Relaxed structures from a DFT study of the reaction O-H* + GaEt3 → O-GaEt2* + C2H6 (first ligand exchange) on hydroxylated β-Ga2O3(010), with 5.8 terminal OH and 5.8 bridging OH per nm²

They can include metastable forms and reference structures, such as a clean host or a free molecule. Learned potentials proposed many of the starting structures, and made any amorphous part.

A slab (C4Ga49H41O88), relaxed in r2SCAN+rVV10 with the first 64 atoms held:
182
Lattice="11.595 0 0 -2.9132 11.8541 0 0 0 27.5" pbc="T T F"
H 0.086 2.013 6
H 5.876 2.017 6.003
H 3.481 5.823 6.08
H 9.279 5.826 6.08
H 0.776 6.104 6.14
H 6.575 6.106 6.142
H 3.143 9.469 6.338
H 8.938 9.467 6.337
O 2.661 6.245 6.366
O 8.458 6.245 6.366
O -0.102 5.953 6.536
O 5.697 5.956 6.538
O 2.764 10.25 6.752
O 8.56 10.249 6.75
O -0.211 1.915 6.909
O 5.583 1.913 6.912
H -0.789 7.461 7.334
H 5.008 7.463 7.335
H 4.661 0.448 7.402
H 10.461 0.448 7.402
H -1.98 11.414 7.382
H 3.818 11.414 7.382
H 4.384 3.201 7.571
H 10.173 3.206 7.567
Ga 0.117 4.928 8.009
Ga 5.914 4.929 8.009
Ga 2.827 6.977 7.999
Ga 8.624 6.977 8
O 1.466 0.061 8.066
O 7.262 0.062 8.067
O -1.32 7.886 8.054
O 4.476 7.888 8.054
O 1.3 11.826 8.138
O 7.098 11.827 8.137
O 1.547 3.789 8.156
O 7.344 3.789 8.156
O 4.306 3.982 8.152
O 10.102 3.982 8.155
O 1.374 8.075 8.206
O 7.172 8.075 8.206
Ga 1.709 9.922 8.244
Ga 7.506 9.922 8.244
Ga 1.116 1.959 8.26
Ga 6.912 1.959 8.261
Ga 2.921 4.041 9.534
Ga 8.717 4.042 9.535
Ga 4.236 1.048 9.644
Ga 10.034 1.049 9.644
O 2.686 2.036 9.598
O 8.483 2.036 9.598
O 0.06 5.902 9.586
O 5.857 5.903 9.587
O 2.857 5.961 9.554
O 8.654 5.961 9.554
Ga -0.03 7.827 9.558
Ga 5.768 7.827 9.558
O 0.17 9.834 9.603
O 5.967 9.835 9.604
Ga -1.381 10.825 9.586
Ga 4.416 10.825 9.586
O 2.834 9.941 9.747
O 8.632 9.941 9.747
O 0.026 1.931 9.768
O 5.823 1.93 9.769
O -1.293 7.891 11.037
O 1.549 3.852 11.125
O 7.332 3.861 11.134
O 4.153 3.996 11.075
O 9.939 3.982 11.055
Ga -0.035 4.828 11.063
Ga 5.761 4.871 11.112
Ga 2.901 6.996 11.074
Ga 8.699 7.01 11.064
O 4.513 7.869 11.051
O 1.332 8.004 11.132
O 7.126 8.009 11.137
O -1.39 11.816 11.149
O 4.285 0.041 11.182
O 10.061 0.051 11.187
Ga 1.337 1.877 11.209
Ga 7.116 1.881 11.218
Ga 1.552 9.984 11.205
Ga 7.341 9.995 11.209
O 4.385 11.824 11.151
O 2.789 2.057 12.637
Ga 3 4.05 12.599
Ga 8.749 4.064 12.562
O 0.036 5.898 12.563
O 2.823 5.973 12.603
O 8.606 5.978 12.585
Ga -0.118 7.809 12.554
Ga 5.688 7.811 12.572
O 0.104 9.791 12.636
O 5.896 9.809 12.639
Ga 4.355 1.055 12.722
Ga 10.141 1.075 12.726
O 0.175 1.903 12.725
O 5.948 1.958 12.749
O 8.558 2.07 12.653
O 5.819 5.884 12.653
O 2.722 9.91 12.727
O 8.506 9.949 12.734
Ga -1.468 10.793 12.687
Ga 4.322 10.805 12.693
O 10.044 4.005 14.005
O -1.398 7.851 14.015
O 4.407 7.889 14.045
O 1.573 3.875 14.081
Ga 0.033 4.876 14.074
Ga 2.832 6.993 14.131
Ga 8.599 6.981 14.122
O 7.069 7.998 14.137
O 4.325 0.01 14.233
Ga 1.434 1.837 14.212
Ga 7.214 1.913 14.228
O 7.399 3.931 14.19
O 4.185 4.071 14.178
Ga 5.809 4.909 14.244
O 1.255 7.943 14.157
Ga 1.46 9.95 14.212
Ga 7.257 10.003 14.226
O -1.409 11.789 14.239
O 4.374 11.831 14.229
O 10.091 0.072 14.268
O 2.863 2.084 15.523
Ga 8.958 4.012 15.525
Ga -0.276 7.857 15.513
Ga 5.575 7.864 15.499
O 0.084 1.99 15.626
O 8.572 2.158 15.617
Ga 2.844 3.995 15.555
O 0.162 5.94 15.596
O 0.072 9.703 15.582
O 5.859 9.729 15.59
O 5.898 2.005 15.728
O 8.668 5.933 15.657
O 2.944 5.974 15.683
O 5.91 6.005 15.7
O 2.777 9.838 15.71
O 8.554 9.908 15.739
Ga 4.293 1.017 15.793
Ga 10.051 1.098 15.827
Ga -1.379 10.802 15.805
Ga 4.394 10.807 15.773
H 0.27 2.691 16.28
H -0.243 5.438 16.345
H 2.225 6.15 16.307
H 9.216 6.405 16.343
H 2.232 10.196 16.444
H 6.462 1.731 16.473
H 8.021 10.321 16.457
O 10.21 4.054 16.902
O -1.247 7.513 17.041
O 1.771 4.066 17.052
O 4.475 0 17.282
O 10.232 0.037 17.283
O 4.925 7.664 17.302
O 4.419 11.742 17.326
O -1.223 11.541 17.438
H 4.358 3.865 17.53
H -1.576 8.289 17.504
H 1.974 3.335 17.644
Ga 5.888 5.927 17.619
H 0.855 0.073 17.732
H 0.68 11.715 17.671
H 3.537 11.729 17.728
H 6.45 11.77 17.698
H 9.897 4.249 17.788
H 7.857 7.498 17.928
H 5.146 8.403 17.878
C 4.844 4.426 18.337
H 8.324 5.911 18.481
C 7.503 6.634 18.502
H 5.563 3.724 18.775
H 3.067 5.521 18.961
C 3.817 4.854 19.388
H 3.285 3.999 19.814
C 7.212 7.044 19.95
H 6.417 7.794 20.011
H 4.298 5.38 20.216
H 8.091 7.472 20.44
H 6.889 6.191 20.552
